Relaxed surfaces of Fe3Ga2 (C2/m)

Miller indices refer to the conventional cell with roughly a = 7.3 Å, b = 4.0 Å, c = 5.0 Å, beta = 121.1°. A slab's termination, or an adsorbate's site, needn't be the most stable one. Unless it was free, the lattice is the bulk crystal's, which may come from another functional.

A (31-1) slab (15 Fe and 10 Ga atoms, net moment 36.1 μB), relaxed in RPBE:
25
Lattice="4.9829 0 0 1.5438 6.3159 0 0 0 22.4594" pbc="T T F"
Ga 4.638 2.449 6.873
Ga 1.889 3.867 6.873
Fe 0 0 7.123
Fe 2.218 1.24 7.111
Fe 4.309 5.076 7.111
Fe 1.059 1.959 9.141
Fe 3.263 3.158 9.077
Fe 5.468 4.357 9.141
Ga 3.655 0.649 9.177
Ga 2.872 5.667 9.177
Fe 0 0 11.23
Fe 2.186 1.204 11.23
Ga 4.579 2.534 11.23
Ga 1.948 3.782 11.23
Fe 4.341 5.112 11.23
Ga 3.655 0.649 13.282
Fe 1.059 1.959 13.318
Fe 5.468 4.357 13.318
Ga 2.872 5.667 13.282
Fe 3.263 3.158 13.382
Fe 0 0 15.336
Fe 2.218 1.24 15.348
Fe 4.309 5.076 15.348
Ga 4.638 2.449 15.586
Ga 1.889 3.867 15.586

A (31-1) slab with O added as an adsorbate (30 Fe, 20 Ga and 1 O atoms, net moment 72.2 μB), relaxed in RPBE with the first 30 atoms held:
51
Lattice="-3.4391 6.3159 0 -6.5267 -6.3159 0 0 0 22.4594" pbc="T T F"
Ga -6.872 -3.867 5.623
Ga -4.638 -2.449 5.623
Ga -5.328 2.449 5.623
Ga -3.094 3.867 5.623
Fe -7.201 -1.24 5.861
Fe -2.218 -1.24 5.861
Fe -4.983 0 5.873
Fe 0 0 5.873
Fe -7.748 1.24 5.861
Fe -2.765 1.24 5.861
Fe -3.263 -3.158 7.827
Fe -1.72 3.158 7.827
Fe -5.468 -4.357 7.891
Fe -6.042 -1.959 7.891
Ga -8.637 -0.649 7.927
Ga -3.655 -0.649 7.927
Ga -6.311 0.649 7.927
Ga -1.328 0.649 7.927
Fe -3.924 1.959 7.891
Fe -4.498 4.357 7.891
Ga -6.931 -3.782 9.98
Ga -4.579 -2.534 9.98
Fe -7.169 -1.204 9.98
Fe -2.186 -1.204 9.98
Fe -4.983 0 9.98
Fe 0 0 9.98
Fe -7.78 1.204 9.98
Fe -2.797 1.204 9.98
Ga -5.387 2.534 9.98
Ga -3.035 3.782 9.98
Ga -8.627 -0.647 11.996
Ga -3.605 -0.643 12.01
Ga -6.322 0.69 12.032
Ga -1.281 0.69 12.048
Fe -4.495 4.43 12.045
Fe -5.468 -4.36 12.11
Fe -8.239 -3.126 12.101
Fe -6.029 -1.892 12.092
Fe -3.909 1.986 12.067
Fe -3.279 -3.151 12.191
Fe -4.786 0.326 13.987
Fe -6.319 -5.963 14.136
Fe -2.028 -0.937 14.105
Fe -2.579 1.524 14.105
Fe -7.074 -0.882 14.165
Fe -7.437 1.753 14.187
Ga -3.011 4.099 14.219
Ga -6.801 -3.454 14.259
Ga -5.145 2.752 14.33
Ga -4.498 -2.079 14.395
O -8.167 0.327 15.187

A (31-1) slab (30 Fe and 20 Ga atoms, net moment 72.3 μB), relaxed in RPBE with the first 30 atoms held:
50
Lattice="-3.4391 6.3159 0 -6.5267 -6.3159 0 0 0 22.4594" pbc="T T F"
Ga -6.872 -3.867 5.623
Ga -4.638 -2.449 5.623
Ga -5.328 2.449 5.623
Ga -3.094 3.867 5.623
Fe -7.201 -1.24 5.861
Fe -2.218 -1.24 5.861
Fe -4.983 0 5.873
Fe 0 0 5.873
Fe -7.748 1.24 5.861
Fe -2.765 1.24 5.861
Fe -3.263 -3.158 7.827
Fe -1.72 3.158 7.827
Fe -5.468 -4.357 7.891
Fe -6.042 -1.959 7.891
Ga -8.637 -0.649 7.927
Ga -3.655 -0.649 7.927
Ga -6.311 0.649 7.927
Ga -1.328 0.649 7.927
Fe -3.924 1.959 7.891
Fe -4.498 4.357 7.891
Ga -6.931 -3.782 9.98
Ga -4.579 -2.534 9.98
Fe -7.169 -1.204 9.98
Fe -2.186 -1.204 9.98
Fe -4.983 0 9.98
Fe 0 0 9.98
Fe -7.78 1.204 9.98
Fe -2.797 1.204 9.98
Ga -5.387 2.534 9.98
Ga -3.035 3.782 9.98
Ga -8.62 -0.636 12.023
Ga -3.633 -0.636 12.02
Ga -6.312 0.694 12.022
Ga -1.329 0.688 12.02
Fe -5.47 -4.343 12.074
Fe -6.009 -1.883 12.087
Fe -3.925 1.97 12.074
Fe -4.476 4.424 12.085
Fe -8.236 -3.134 12.161
Fe -3.262 -3.131 12.166
Fe -6.36 -5.909 14.028
Fe -4.814 0.396 14.026
Fe -7.054 -0.879 14.101
Fe -2.061 -0.862 14.1
Fe -7.536 1.652 14.107
Fe -2.548 1.673 14.098
Ga -6.677 -3.47 14.314
Ga -5.132 2.84 14.306
Ga -4.466 -2.038 14.427
Ga -2.929 4.288 14.425
